Relaxed structures from a DFT study of interstitial P in YAl3N4 (Cm)

They can include metastable forms and reference structures, such as a clean host or a free molecule. Learned potentials proposed many of the starting structures, and made any amorphous part.

A periodic cell (Al27N36PY9, charge +4, net moment 1 μB), relaxed in DD-RSH-CAM:
73
Lattice="0 -9.8123 0 9.1326 0 5.0285 -8.6343 -4.9061 5.0669" pbc="T T T"
P 0.985 -9.803 0.545
N 0.193 -8.519 1.108
N 0.192 -1.273 1.109
Y -1.909 -9.805 1.198
N 0.19 -4.896 1.232
Al 1.874 -4.896 2.031
Al 2.626 -8.127 2.276
Al 2.629 -1.664 2.277
Al -1.189 -4.898 2.428
Al -0.174 -8.161 2.895
Al -0.172 -1.635 2.896
N 4.434 -8.15 3.12
N 4.435 -1.643 3.12
N -0.921 -6.556 3.408
N 4.738 -4.897 3.353
N -0.919 -3.241 3.409
N -0.801 -9.804 3.493
N 6.762 -9.8 3.794
N 1.411 -8.133 3.898
N -4.625 -6.549 3.932
N -4.623 -3.24 3.933
N 1.413 -1.661 3.897
N -4.803 -9.8 3.983
N 1.435 -4.896 3.967
Al 6.092 -8.002 4.25
Al 6.092 -1.789 4.248
Al -5.406 -4.895 4.366
Al 6.316 -4.895 4.377
Al -5.596 -11.435 4.509
Al -5.597 -8.167 4.509
Al 0.558 -6.4 4.627
Al 0.56 -3.393 4.628
Y -2.668 -9.803 4.73
Al 0.662 -9.804 4.759
Y -2.611 -6.562 4.875
Y -2.609 -3.232 4.876
Y 9.01 -6.652 5.062
Y 3.317 -4.897 5.054
Y 9.01 -3.14 5.062
Y 3.318 -8.097 5.184
Y 3.319 -1.703 5.184
N 5.541 -8.132 6.091
N 5.542 -1.663 6.089
N -2.539 -11.386 6.195
N -2.539 -8.22 6.195
N -2.449 -4.898 6.185
N -6.103 -4.896 6.299
N 3.023 -9.807 6.365
N -5.764 -11.389 6.477
N -5.764 -8.214 6.478
N 3.178 -6.435 6.505
N 6.021 -4.896 6.502
N 3.181 -3.363 6.51
N 0.095 -9.802 6.579
N 0.114 -6.512 6.569
N 0.114 -3.279 6.57
Al -0.902 -11.413 7.075
Al -0.903 -8.191 7.074
Al 4.975 -6.515 7.076
Al -0.837 -4.896 7.116
Al 4.978 -3.278 7.078
Al 4.683 -9.802 7.185
Al -3.988 -11.304 7.31
Al -3.988 -8.304 7.309
Al 1.761 -13.051 7.639
Al 1.736 -9.805 7.641
Al 1.76 -6.558 7.637
Al -3.444 -4.896 7.663
N 1.887 -11.45 8.593
N 1.886 -8.158 8.592
N -1.499 -11.436 8.903
N -1.498 -8.167 8.901
N 1.808 -4.898 8.982

A periodic cell (Al27N36PY9, charge +3), relaxed in DD-RSH-CAM:
73
Lattice="0 -9.8123 0 9.1326 0 5.0285 -8.6343 -4.9061 5.0669" pbc="T T T"
N -0.332 -8.179 1.217
N 0.132 -4.933 1.346
N 0.13 -1.613 1.348
Al 1.257 -8.177 2.074
Al 1.79 -4.859 2.108
Al 1.794 -1.664 2.102
Al -1.317 -4.928 2.5
Al -1.319 -1.614 2.501
Al -1.516 -8.178 2.59
N -1.216 -3.271 3.437
N -1.283 -9.831 3.529
N -1.282 -6.523 3.526
N 4.849 -4.904 3.5
N 4.849 -1.645 3.501
N 5.022 -8.18 3.703
N -4.706 -9.84 3.948
N 1.165 -8.175 3.891
N -4.705 -6.521 3.946
N 1.313 -4.929 3.935
N 1.314 -1.606 3.933
N 7.186 -6.498 3.961
N 7.185 -0.047 3.961
Al -5.713 -11.367 4.237
Al -5.713 -4.997 4.232
N -4.865 -13.089 4.333
Al -5.548 -8.18 4.434
Al 0.422 -3.268 4.406
Al 0.347 -9.811 4.485
Al 0.347 -6.542 4.484
Al 6.421 -4.813 4.577
Al 6.42 -1.732 4.578
Al 6.514 -8.179 4.834
Y 3.204 -8.181 4.861
Y 3.257 -4.902 5.019
Y 3.256 -1.644 5.019
Y -2.627 -13.088 5.133
Y -2.79 -9.852 5.122
Y -8.548 -8.178 5.086
Y -2.788 -6.508 5.12
P -5.17 -13.093 6.075
N -6.25 -14.444 6.201
N -6.243 -11.742 6.197
N 3.364 -9.772 6.279
N 3.364 -6.589 6.277
N -2.305 -11.461 6.409
N -2.537 -8.18 6.397
N -2.303 -4.903 6.41
N 0.235 -3.272 6.398
N 3.491 -3.274 6.438
N 0.167 -9.758 6.462
N -5.814 -8.175 6.546
N 0.167 -6.601 6.46
N 6.068 -4.916 6.537
N 6.066 -1.63 6.538
N 5.957 -8.18 6.68
Al 5.222 -3.273 6.937
Al -0.587 -11.427 7.047
Al -0.585 -4.932 7.047
Al 5.006 -9.796 7.127
Al -0.828 -8.179 7.12
Al 5.007 -6.564 7.126
Al 1.878 -9.742 7.374
Al 1.878 -6.619 7.372
Al 1.897 -3.273 7.369
Al -3.947 -8.179 7.569
Al -3.125 -11.485 8.002
Al -3.125 -4.875 8.003
N 1.869 -11.425 8.276
N 1.867 -4.936 8.274
N 2 -8.18 8.447
N -1.318 -8.178 9.044
Y 0.521 -11.415 10.042
Y 0.52 -4.942 10.042

A periodic cell (Al27N36PY9, charge +2, net moment 1 μB), relaxed in DD-RSH-CAM:
73
Lattice="0 -9.8123 0 9.1326 0 5.0285 -8.6343 -4.9061 5.0669" pbc="T T T"
N -0.42 -1.615 1.194
N 0.07 -8.176 1.346
N 0.069 -4.865 1.349
Al 1.735 -8.124 2.105
Al 1.735 -4.911 2.105
Al 1.143 -1.613 2.111
Al -1.389 -8.162 2.502
Al -1.39 -4.875 2.503
Al -1.569 -11.425 2.617
N -1.327 -9.764 3.537
N 4.867 -8.155 3.494
N -1.263 -6.518 3.469
N 4.867 -4.887 3.495
N -1.33 -3.273 3.54
N 5.096 -1.615 3.774
N 1.079 -11.425 3.925
N 1.264 -8.187 3.934
N -4.701 -6.519 3.859
N 1.265 -4.849 3.934
N -4.731 -9.754 3.956
N 7.22 -9.729 3.976
N -4.732 -3.284 3.957
N 7.22 -3.315 3.977
Al -5.643 -8.129 4.204
Al -5.644 -4.911 4.204
Al -5.566 -11.426 4.433
Al 0.374 -6.519 4.422
Al 0.298 -9.782 4.502
Al 0.297 -3.257 4.502
Al 6.409 -8.051 4.622
Al 6.408 -4.992 4.623
Y 3.185 -1.615 4.8
Al 6.587 -1.616 4.9
Y 3.235 -8.176 4.964
Y 3.235 -4.866 4.964
Y -2.83 -13.105 5.139
Y -8.57 -11.427 5.085
Y -2.828 -9.749 5.135
Y -2.774 -6.522 5.106
N -6.305 -7.875 6.222
N -6.302 -5.167 6.219
N 3.339 -9.858 6.253
N 3.404 -6.521 6.267
N 3.339 -3.184 6.254
N -2.548 -11.427 6.395
N -2.345 -8.128 6.415
N 0.208 -6.52 6.41
N -2.345 -4.917 6.415
N 0.144 -9.835 6.478
N 6.01 -8.159 6.537
P -5.266 -6.521 6.549
N 6.009 -4.88 6.537
N 0.143 -3.205 6.478
N -5.855 -11.425 6.559
N 5.925 -11.426 6.71
Al -0.618 -8.164 7.045
Al -0.618 -4.877 7.044
Al -0.844 -11.427 7.133
Al 4.974 -9.803 7.126
Al 5.065 -6.52 7.074
Al 4.973 -3.236 7.127
Al 1.899 -6.519 7.321
Al 1.881 -9.851 7.378
Al 1.881 -3.187 7.378
Al -3.943 -11.427 7.582
Al -3.076 -4.92 8.05
Al -3.076 -8.122 8.05
N 1.898 -8.16 8.268
N 1.898 -4.877 8.266
N 1.98 -11.425 8.447
N -1.334 -11.427 9.054
Y 0.559 -14.655 10.029
Y 0.559 -8.199 10.029

A periodic cell (Al27N36PY9, charge +1, net moment 2 μB), relaxed in DD-RSH-CAM:
73
Lattice="0 -9.8123 0 9.1326 0 5.0285 -8.6343 -4.9061 5.0669" pbc="T T T"
N -0.052 -8.089 1.288
N 0.065 -1.674 1.34
N 0.121 -4.898 1.391
P 3.246 -0.384 1.852
Al 1.625 -7.959 2.035
Al 1.823 -4.962 2.131
Al 1.578 -2.06 2.26
Al -1.413 -8.155 2.5
Al -1.371 -4.916 2.492
Al -1.381 -1.648 2.502
N -1.24 -9.815 3.446
N 4.904 -8.132 3.525
N -1.3 -6.542 3.515
N 4.726 -4.918 3.461
N -1.28 -3.285 3.5
N 4.916 -1.7 3.544
N -4.645 -9.786 3.944
N 1.234 -8.181 3.888
N -4.721 -6.478 3.93
N -4.645 -3.232 3.862
N 7.177 -9.816 3.972
N 1.24 -4.931 3.996
N 1.182 -1.724 4.037
Al -5.628 -4.813 4.092
Al -5.531 -11.43 4.421
Al -5.547 -8.168 4.428
Al 0.355 -9.827 4.458
Al 0.338 -6.563 4.49
Al 6.331 -4.907 4.481
Al 6.418 -8.056 4.634
Al 0.312 -3.322 4.556
Al 6.428 -1.753 4.626
Y 3.218 -8.189 4.914
Y 3.225 -1.608 4.936
Y -8.598 -8.215 5.045
Y 3.195 -4.906 5.042
Y -8.565 -14.707 5.085
Y -2.791 -13.123 5.093
Y -2.727 -9.81 5.052
Y -2.813 -6.5 5.12
N -6.267 -14.242 5.899
N 3.349 -9.801 6.302
N 3.36 -6.59 6.316
N 3.366 -3.216 6.313
N -2.575 -11.455 6.378
N -2.571 -8.176 6.394
N -2.293 -4.902 6.405
N 0.093 -9.814 6.488
N 0.151 -6.615 6.487
N 6.007 -4.903 6.495
N 0.13 -3.226 6.515
N 6.042 -1.63 6.541
N -5.842 -11.428 6.559
N -5.859 -8.271 6.585
N 6.006 -8.157 6.56
Al -0.872 -11.438 7.123
Al 5.03 -9.796 7.106
Al -0.857 -8.194 7.127
Al 5.036 -6.541 7.102
Al -0.601 -4.921 7.111
Al 5.067 -3.235 7.074
Al 1.883 -9.809 7.433
Al 1.872 -6.608 7.404
Al 1.861 -3.193 7.393
Al -3.99 -11.449 7.551
Al -3.98 -8.199 7.568
Al -3.142 -4.904 7.987
N 1.842 -4.899 8.256
N 2.006 -11.428 8.44
N 1.998 -8.193 8.449
N -1.385 -11.399 9.014
N -1.363 -8.228 9.026
Y 0.515 -11.366 10.046

A periodic cell (Al27N36PY9, net moment 1 μB), relaxed in DD-RSH-CAM:
73
Lattice="0 -9.8123 0 9.1326 0 5.0285 -8.6343 -4.9061 5.0669" pbc="T T T"
N -0.083 -8.07 1.292
N 0.101 -4.904 1.404
N 0.074 -1.666 1.368
P 3.288 -0.409 1.829
Al 1.628 -8.016 2.004
Al 1.809 -4.962 2.136
Al 1.625 -1.972 2.287
Al -1.431 -8.149 2.509
Al -1.389 -4.923 2.508
Al -1.376 -1.651 2.516
N -1.249 -9.811 3.454
N 4.912 -8.139 3.505
N -1.335 -6.546 3.538
N 4.726 -4.921 3.461
N -1.306 -3.291 3.513
N 4.935 -1.715 3.544
N -4.643 -3.224 3.847
N -4.648 -9.785 3.939
N 1.219 -8.189 3.879
N -4.739 -6.475 3.906
N 1.227 -4.939 4.004
N 7.183 -0.008 3.97
Al -5.646 -4.793 4.133
N 1.134 -1.738 4.067
Al -5.53 -11.434 4.428
Al -5.547 -8.164 4.433
Al 0.347 -9.834 4.466
Al 0.321 -6.574 4.497
Al 6.335 -4.906 4.483
Al 6.422 -8.081 4.618
Al 0.293 -3.327 4.568
Al 6.437 -1.737 4.622
Y 3.214 -8.195 4.882
Y 3.211 -1.588 4.886
Y 3.189 -4.898 5.041
Y -8.538 -14.7 5.106
Y -2.734 -9.802 5.051
Y -8.575 -8.205 5.078
Y -2.808 -3.328 5.113
Y -2.858 -6.474 5.162
N -6.325 -14.267 5.864
N 3.343 -9.8 6.287
N 3.363 -6.599 6.291
N 3.373 -3.192 6.287
N -2.571 -11.452 6.373
N -2.563 -8.175 6.402
N -2.18 -4.896 6.39
N 0.154 -13.021 6.532
N 0.09 -9.812 6.499
N 0.18 -6.636 6.494
N 6.001 -4.903 6.489
N 6.052 -1.624 6.543
N -5.847 -11.434 6.564
N -5.867 -8.28 6.586
N 5.997 -8.161 6.553
Al -0.866 -11.442 7.125
Al 5.026 -9.798 7.096
Al -0.847 -8.19 7.139
Al 5.029 -6.543 7.098
Al -0.534 -4.919 7.136
Al 5.067 -3.225 7.067
Al 1.885 -9.809 7.431
Al 1.892 -6.616 7.402
Al 1.879 -3.178 7.384
Al -3.989 -11.452 7.548
Al -3.985 -8.199 7.566
Al -3.155 -4.921 7.909
N 1.834 -4.895 8.228
N 2.014 -11.422 8.443
N 2.001 -8.197 8.454
N -1.388 -11.403 9.013
N -1.343 -8.229 9.042
Y 0.515 -11.361 10.046

A periodic cell (Al27N36PY9, charge -1), relaxed in DD-RSH-CAM:
73
Lattice="0 -9.8123 0 9.1326 0 5.0285 -8.6343 -4.9061 5.0669" pbc="T T T"
Y 0.138 -6.543 0.096
N -0.041 -8.261 1.374
N -0.045 -4.825 1.372
N 0.07 -1.637 1.411
P 2.579 -6.54 1.55
N 2.749 -3.212 1.554
N 2.751 -0.058 1.555
Al 1.571 -8.474 2.235
Al 1.568 -4.607 2.233
Al 1.773 -1.635 2.156
Al -1.412 -11.451 2.542
Al -1.457 -8.208 2.53
Al -1.458 -4.882 2.53
N -1.361 -9.824 3.549
N 4.857 -8.176 3.481
N -1.284 -6.545 3.473
N 4.857 -4.915 3.483
N -1.362 -3.266 3.55
N 4.691 -1.64 3.478
N -4.723 -9.746 3.831
N -4.725 -3.339 3.829
N 1.168 -11.446 4.029
N -4.663 -6.541 3.962
N 7.277 -6.544 4.022
N 7.208 -3.242 3.973
N 7.208 -0.03 3.973
N 1.125 -8.247 4.057
N 1.124 -4.833 4.056
Al -5.477 -11.449 4.267
Al -5.561 -8.16 4.439
Al -5.561 -4.926 4.436
Al 0.307 -6.541 4.505
Al 6.296 -1.636 4.498
Al 0.251 -9.836 4.611
Al 6.393 -8.197 4.562
Al 6.394 -4.89 4.561
Al 0.25 -3.246 4.611
Y 3.185 -8.142 4.905
Y 3.184 -4.951 4.905
Y 3.138 -11.449 5.043
Y 9.112 -3.226 5.026
Y 9.112 -0.048 5.027
Y -2.753 -6.546 5.083
Y -2.906 -12.991 5.172
Y -2.904 -9.91 5.174
N -4.483 -11.447 6.076
N 3.353 -9.749 6.279
N 3.298 -6.546 6.32
N 3.352 -3.341 6.275
N -2.051 -11.451 6.391
N -2.593 -8.193 6.408
N -2.594 -4.896 6.406
N 5.987 -8.162 6.526
N 0.047 -6.543 6.533
N 5.986 -4.924 6.525
N 5.98 -1.638 6.505
N 0.206 -9.737 6.599
N 0.206 -3.349 6.598
Al 5.029 -9.772 7.074
Al 4.995 -6.543 7.109
Al 5.028 -3.316 7.072
Al -0.515 -11.45 7.236
Al -0.881 -8.191 7.157
Al -0.882 -4.895 7.156
Al 1.934 -9.748 7.47
Al 1.837 -6.547 7.46
Al 1.935 -3.346 7.468
Al -3.394 -11.451 7.636
Al -4.02 -8.189 7.572
Al -4.021 -4.903 7.572
N 1.948 -11.454 8.348
N 1.976 -8.144 8.491
N 1.975 -4.951 8.491

A periodic cell (Al27N36PY9, charge -2, net moment 1 μB), relaxed in DD-RSH-CAM:
73
Lattice="0 -9.8123 0 9.1326 0 5.0285 -8.6343 -4.9061 5.0669" pbc="T T T"
Y 0.243 -6.542 0.174
N -0.077 -8.314 1.373
N -0.085 -4.775 1.374
N 0.067 -1.639 1.412
N 2.745 -3.213 1.581
N 2.747 -0.059 1.576
P 2.582 -6.539 1.659
Al 1.543 -8.467 2.237
Al 1.537 -4.616 2.236
Al 1.767 -1.636 2.168
Al -1.417 -11.452 2.541
Al -1.471 -8.22 2.532
Al -1.475 -4.871 2.534
N 4.909 -8.191 3.493
N -1.293 -6.546 3.463
N 4.906 -4.902 3.494
N 4.706 -1.639 3.487
N -1.38 -9.833 3.563
N -1.382 -3.256 3.566
N -4.715 -9.751 3.823
N -4.72 -3.331 3.825
N -4.667 -6.542 3.95
N 1.157 -11.446 4.039
N 1.102 -8.254 4.059
N 7.343 -6.543 4.068
N 1.098 -4.83 4.058
Al -5.508 -11.445 4.298
Al -5.562 -8.171 4.411
Al -5.561 -4.916 4.413
Al 0.303 -6.543 4.488
Al 6.311 -1.637 4.503
Al 0.238 -9.837 4.617
Al 6.44 -8.185 4.572
Al 6.439 -4.901 4.572
Al 0.237 -3.246 4.618
Y 3.192 -8.137 4.851
Y 3.187 -4.95 4.85
Y 3.137 -11.452 5.039
Y -2.759 -6.546 5.072
Y -2.916 -12.982 5.194
Y -2.913 -9.916 5.195
N -4.506 -11.447 6.079
N 3.349 -9.74 6.258
N 3.31 -6.545 6.283
N 3.351 -3.35 6.257
N -2.056 -11.45 6.437
N -2.597 -8.184 6.405
N -2.595 -4.905 6.402
N 5.986 -8.163 6.531
N 0.045 -6.543 6.525
N 5.983 -4.922 6.531
N 5.978 -1.637 6.498
N 0.19 -9.73 6.594
N 0.19 -3.356 6.592
Al 5.02 -9.77 7.064
Al 4.993 -6.543 7.093
Al 5.018 -3.316 7.067
Al -0.88 -8.186 7.153
Al -0.88 -4.899 7.152
Al -0.508 -11.45 7.284
Al 1.923 -9.749 7.442
Al 1.849 -6.545 7.424
Al 1.925 -3.345 7.441
Al -3.441 -11.451 7.642
Al -4.011 -8.184 7.584
Al -4.009 -4.907 7.582
N 1.913 -11.455 8.296
N 1.988 -8.137 8.454
N 1.99 -4.955 8.454
N -1.405 -8.14 9.037
N -1.406 -4.946 9.038
Y 0.504 -8.129 10.076
Y 0.501 -4.963 10.076

A periodic cell (Al27N36PY9, charge -3), relaxed in DD-RSH-CAM:
73
Lattice="0 -9.8123 0 9.1326 0 5.0285 -8.6343 -4.9061 5.0669" pbc="T T T"
Y 0.185 -6.593 0.109
N 0.105 -8.278 1.423
N -0.072 -4.876 1.378
N -0.017 -1.767 1.435
N 2.813 -3.29 1.59
P 3.31 -7.003 1.921
Al 1.682 -4.838 2.055
Al 1.763 -1.71 2.08
Al 1.816 -8.751 2.26
Al -1.316 -8.222 2.586
Al -1.455 -4.896 2.56
Al -1.437 -1.711 2.574
Al 4.727 -9.783 2.83
N -1.303 -6.548 3.518
N -1.335 -9.877 3.562
N 5.032 -4.812 3.576
N -1.429 -3.327 3.635
N 4.919 -1.735 3.561
N 5.093 -8.135 3.698
N -4.641 -9.788 3.831
N -4.618 -6.545 3.878
N 1.19 -4.929 3.939
N -4.763 -3.239 3.86
N 1.134 -1.718 4.001
N 1.046 -8.266 4.055
Al -5.653 -11.371 4.152
Al -5.497 -8.164 4.349
Al -5.638 -4.949 4.301
Al 0.319 -6.578 4.48
Al 0.264 -3.326 4.532
Al 0.287 -9.879 4.564
Al 6.464 -1.666 4.576
Y 3.174 -8.154 4.746
Al 6.571 -8.232 4.709
Al 6.528 -4.809 4.655
Y 3.249 -4.937 4.837
Y 3.173 -11.365 4.878
Y -2.827 -9.866 5.139
Y -8.506 -8.2 5.066
Y -2.778 -6.483 5.123
Y -8.44 -5.012 5.134
Y -2.983 -13.023 5.299
N -6.301 -11.007 5.861
N -6.296 -5.208 6.023
N 3.373 -6.545 6.243
N 3.358 -3.288 6.199
N 3.395 -9.735 6.25
N -2.189 -11.41 6.438
N -2.531 -8.175 6.381
N 0.17 -9.756 6.539
N 0.068 -6.544 6.504
N -2.599 -4.892 6.535
N 0.138 -3.34 6.509
N 6.015 -1.65 6.537
N 6.118 -8.18 6.598
N 6.01 -4.895 6.555
Al 5.073 -9.778 7.046
Al -0.822 -8.172 7.141
Al 5.048 -6.563 7.062
Al 4.995 -3.27 7.071
Al -0.537 -11.441 7.189
Al -0.838 -4.907 7.212
Al 1.889 -3.317 7.32
Al 1.917 -9.736 7.353
Al 1.884 -6.536 7.35
Al -3.892 -8.18 7.621
Al -3.173 -11.411 7.968
N 1.847 -11.432 8.216
N 1.937 -4.916 8.279
N 2.041 -8.141 8.4
N -1.247 -8.146 9.047
N -1.327 -11.408 9.076
N -1.286 -4.952 9.105

A periodic cell (Al27N36PY9, net moment 1 μB), relaxed in DD-RSH-CAM:
73
Lattice="0 -9.8123 0 9.1326 0 5.0285 -8.6343 -4.9061 5.0669" pbc="T T T"
Y 0.056 -6.552 0.098
N -0.025 -8.272 1.363
N -0.017 -4.838 1.373
N 0.076 -1.647 1.407
N 2.754 -0.06 1.541
N 2.753 -3.218 1.552
P 2.639 -6.541 1.752
Al 1.78 -1.639 2.145
Al 1.563 -8.523 2.24
Al 1.562 -4.567 2.263
Al -1.404 -11.454 2.539
Al -1.448 -8.214 2.527
Al -1.447 -4.884 2.53
N 4.837 -8.175 3.473
N -1.277 -6.549 3.462
N 4.841 -4.905 3.483
N 4.695 -1.638 3.469
N -1.351 -9.826 3.551
N -1.355 -3.268 3.556
N -4.696 -9.737 3.805
N -4.704 -3.345 3.812
N 1.172 -11.447 4.02
N -4.654 -6.54 3.953
N 7.237 -6.54 4.005
N 7.212 -3.241 3.971
N 7.203 -0.026 3.966
N 1.134 -8.245 4.055
N 1.124 -4.832 4.072
Al -5.417 -11.446 4.17
Al -5.553 -8.153 4.413
Al -5.558 -4.932 4.423
Al 0.304 -6.542 4.513
Al 6.297 -1.637 4.492
Al 0.26 -9.842 4.609
Al 6.378 -8.214 4.561
Al 6.38 -4.866 4.565
Al 0.255 -3.24 4.617
Y 3.183 -8.154 4.928
Y 3.18 -4.939 4.93
Y 3.142 -11.452 5.028
Y 9.12 -3.235 5.022
Y 9.109 -0.063 5.016
Y -2.747 -6.544 5.078
Y -2.909 -12.998 5.162
Y -2.903 -9.895 5.162
N -4.602 -11.421 6.004
N 3.341 -9.772 6.293
N 3.306 -6.546 6.323
N 3.342 -3.321 6.295
N -2.134 -11.448 6.405
N -2.593 -8.194 6.405
N -2.593 -4.89 6.4
N 5.994 -8.164 6.511
N 0.046 -6.542 6.532
N 5.996 -4.921 6.514
N 5.987 -1.638 6.497
N 0.192 -9.764 6.606
N 0.191 -3.317 6.614
Al 5.041 -9.772 7.051
Al 5.006 -6.543 7.104
Al 5.04 -3.317 7.055
Al -0.576 -11.447 7.218
Al -0.884 -8.188 7.159
Al -0.886 -4.892 7.157
Al 1.926 -9.757 7.485
Al 1.839 -6.545 7.456
Al 1.927 -3.334 7.489
Al -4.026 -8.181 7.563
Al -4.021 -4.91 7.563
Al -3.383 -11.442 7.707
N 1.98 -11.449 8.452
N 1.978 -8.144 8.483
N 1.976 -4.947 8.486

A periodic cell (Al27N36PY9, charge +1), relaxed in DD-RSH-CAM:
73
Lattice="0 -9.8123 0 9.1326 0 5.0285 -8.6343 -4.9061 5.0669" pbc="T T T"
N -0.043 -8.085 1.287
N 0.12 -4.881 1.393
N 0.041 -1.652 1.373
N 2.786 -3.259 1.54
Al 1.637 -8.011 2.027
Al 1.808 -4.948 2.145
Al 1.519 -1.992 2.359
Al -1.403 -11.451 2.53
Al -1.421 -8.149 2.491
Al -1.376 -4.906 2.504
N 4.853 -8.228 3.441
N -1.257 -9.794 3.459
N -1.31 -6.543 3.509
N 4.717 -4.938 3.454
N -1.308 -3.285 3.521
N 4.938 -1.718 3.565
N -4.647 -13.009 3.843
N -4.652 -9.765 3.94
N 1.241 -8.203 3.887
N -4.712 -6.46 3.886
N 1.228 -4.928 4.002
N 7.193 -0.024 3.974
N 1.108 -11.542 4.118
Al -5.611 -4.782 4.088
Al -5.539 -11.41 4.415
Al -5.534 -8.135 4.38
Al 0.329 -9.824 4.491
Al 0.33 -6.573 4.487
Al 6.326 -4.917 4.484
Al 6.396 -8.104 4.595
Al 0.277 -3.33 4.595
Al 6.441 -1.757 4.652
Y 3.217 -8.174 4.919
Y 3.2 -1.581 4.9
Y 3.187 -4.877 5.04
Y -8.546 -14.698 5.098
Y -2.74 -9.807 5.056
Y -8.574 -8.188 5.068
Y -2.829 -6.493 5.137
Y -2.816 -3.329 5.109
N -6.217 -14.318 5.897
N 3.337 -9.795 6.297
N 3.373 -6.569 6.295
N 3.367 -3.177 6.294
N -2.578 -11.463 6.372
N -2.553 -8.176 6.402
N -2.194 -4.912 6.381
N 0.146 -13.034 6.546
N 0.081 -9.811 6.513
N 5.995 -8.159 6.524
N 0.186 -6.628 6.488
N 6.008 -4.889 6.484
N -5.851 -11.426 6.556
N 6.044 -1.615 6.55
P -5.344 -5.516 6.792
Al -0.879 -11.45 7.127
Al 5.023 -9.79 7.098
Al -0.844 -8.191 7.141
Al 5.051 -6.525 7.08
Al -0.537 -4.926 7.118
Al 5.064 -3.211 7.064
Al 1.874 -12.977 7.395
Al 1.873 -9.799 7.435
Al 1.896 -6.594 7.4
Al -4.001 -11.47 7.534
Al -3.949 -8.199 7.584
Al -3.08 -4.979 7.936
N 1.854 -4.881 8.252
N 1.998 -8.175 8.446
N 1.992 -11.406 8.457
N -1.423 -11.431 9.011
N -1.348 -8.241 9.047
Y 0.489 -11.36 10.051

A periodic cell (Al27N36PY9, charge -3), relaxed in DD-RSH-CAM:
73
Lattice="0 -9.8123 0 9.1326 0 5.0285 -8.6343 -4.9061 5.0669" pbc="T T T"
N 0.262 -4.943 1.398
N 0.267 -1.604 1.4
N 0.05 -8.179 1.484
Al 1.7 -8.179 2.455
Al -1.288 -4.907 2.498
Al 1.749 -4.898 2.523
N 2.79 -3.274 2.45
Al -1.286 -1.642 2.499
Al 1.753 -1.648 2.528
Al -1.39 -8.18 2.568
Al 4.694 -9.8 2.696
Al 4.693 -6.561 2.696
Al 4.696 -3.274 2.711
N 2.794 -9.892 2.811
N 2.793 -6.465 2.8
N -4.371 -3.274 3.312
N -1.384 -9.845 3.53
N -1.387 -6.515 3.532
N -1.31 -3.274 3.465
N -4.603 -9.836 3.638
N 5.046 -8.18 3.611
N -4.611 -6.524 3.63
N 5.036 -4.907 3.589
N 5.036 -1.641 3.589
Al -5.435 -11.586 3.701
Al -5.435 -4.774 3.698
N 0.959 -8.177 4.239
N 0.998 -11.463 4.266
N 0.994 -4.894 4.262
Al 6.62 -4.935 4.484
Al 6.621 -1.608 4.483
Al 0.185 -9.822 4.624
Al 6.602 -8.178 4.556
Al 0.183 -6.534 4.626
Al 0.19 -3.272 4.63
Y 3.169 -8.178 4.744
Y 3.197 -4.989 4.82
Y 3.204 -1.548 4.828
Y -2.928 -13.089 5.077
Y -8.237 -11.525 5.102
Y -2.929 -9.826 5.11
Y -8.321 -8.179 5.102
Y -2.938 -6.535 5.107
Y -8.236 -4.836 5.104
P -5.694 -13.089 5.576
N 3.393 -3.272 6.087
N 3.418 -9.714 6.289
N 3.415 -6.634 6.277
N -2.618 -11.452 6.441
N -2.638 -8.179 6.432
N -2.617 -4.911 6.441
N 6.229 -4.929 6.357
N 6.23 -1.617 6.357
N -0.051 -13.084 6.543
N 6.117 -8.179 6.494
N -0.057 -9.814 6.554
N -0.053 -6.543 6.557
Al 5.242 -3.273 6.645
Al 5.238 -9.878 6.873
Al 5.231 -6.48 6.868
Al -0.896 -11.466 7.189
Al 1.741 -9.831 7.23
Al -0.908 -8.176 7.175
Al 1.745 -6.529 7.231
Al -0.894 -4.891 7.188
Al 1.79 -3.274 7.154
N 1.953 -11.456 8.097
N 1.952 -4.902 8.098
N 1.907 -8.18 8.194
Al 3.713 -8.185 8.16
N -1.113 -11.466 9.091
N -1.137 -8.177 9.079
N -1.113 -4.887 9.091

A periodic cell (Al27N36PY9, charge -1), relaxed in HSE06:
73
Lattice="0 -9.8123 0 9.1326 0 5.0285 -8.6343 -4.9061 5.0669" pbc="T T T"
Y 0.137 -9.811 0.098
N -0.045 -8.091 1.371
N 0.071 -4.905 1.412
N -0.042 -1.718 1.373
N 2.754 -6.481 1.55
N 2.754 -3.323 1.549
P 2.57 -9.806 1.55
Al 1.572 -7.877 2.233
Al 1.778 -4.902 2.156
Al 1.575 -1.926 2.233
Al -1.46 -11.475 2.531
Al -1.461 -8.15 2.531
Al -1.416 -4.907 2.541
N -1.284 -9.813 3.471
N 4.854 -8.184 3.48
N -1.366 -6.533 3.55
N 4.685 -4.907 3.475
N -1.367 -3.279 3.549
N 4.855 -1.63 3.48
N -4.724 -13.009 3.831
N -4.726 -6.605 3.83
N -4.663 -9.806 3.964
N 7.281 -9.81 4.026
N 7.208 -6.508 3.974
N 1.167 -4.9 4.028
N 7.207 -3.297 3.974
N 1.124 -11.513 4.058
N 1.122 -8.102 4.057
Al -5.48 -4.902 4.271
Al -5.56 -11.424 4.444
Al -5.56 -8.191 4.446
Al 0.307 -9.807 4.51
Al 6.293 -4.903 4.5
Al 6.395 -8.158 4.563
Al 0.25 -6.511 4.611
Al 0.249 -3.291 4.612
Al 6.396 -1.649 4.564
Y 3.184 -8.216 4.902
Y 3.184 -1.594 4.902
Y 9.111 -6.493 5.026
Y 3.135 -4.906 5.044
Y 9.111 -3.316 5.026
Y -2.753 -9.81 5.082
Y -2.905 -13.175 5.172
Y -2.906 -6.447 5.171
N -4.485 -4.901 6.075
N 3.299 -9.812 6.318
N 3.354 -6.609 6.273
N 3.355 -3.2 6.275
N -2.592 -11.459 6.408
N -2.591 -8.161 6.406
N -2.042 -4.903 6.388
N 0.046 -9.809 6.532
N 5.985 -8.192 6.523
N 5.98 -4.903 6.503
N 5.987 -1.614 6.524
N 0.208 -13.002 6.598
N 0.208 -6.617 6.596
Al 4.996 -9.809 7.11
Al 5.032 -6.581 7.072
Al 5.033 -3.225 7.073
Al -0.879 -11.458 7.159
Al -0.879 -8.161 7.159
Al -0.505 -4.904 7.245
Al 1.834 -9.815 7.457
Al 1.937 -6.616 7.469
Al 1.937 -3.2 7.47
Al -4.027 -11.457 7.57
Al -4.024 -8.169 7.569
Al -3.392 -4.906 7.634
N 1.945 -4.909 8.347
N 1.974 -11.409 8.494
N 1.975 -8.22 8.494
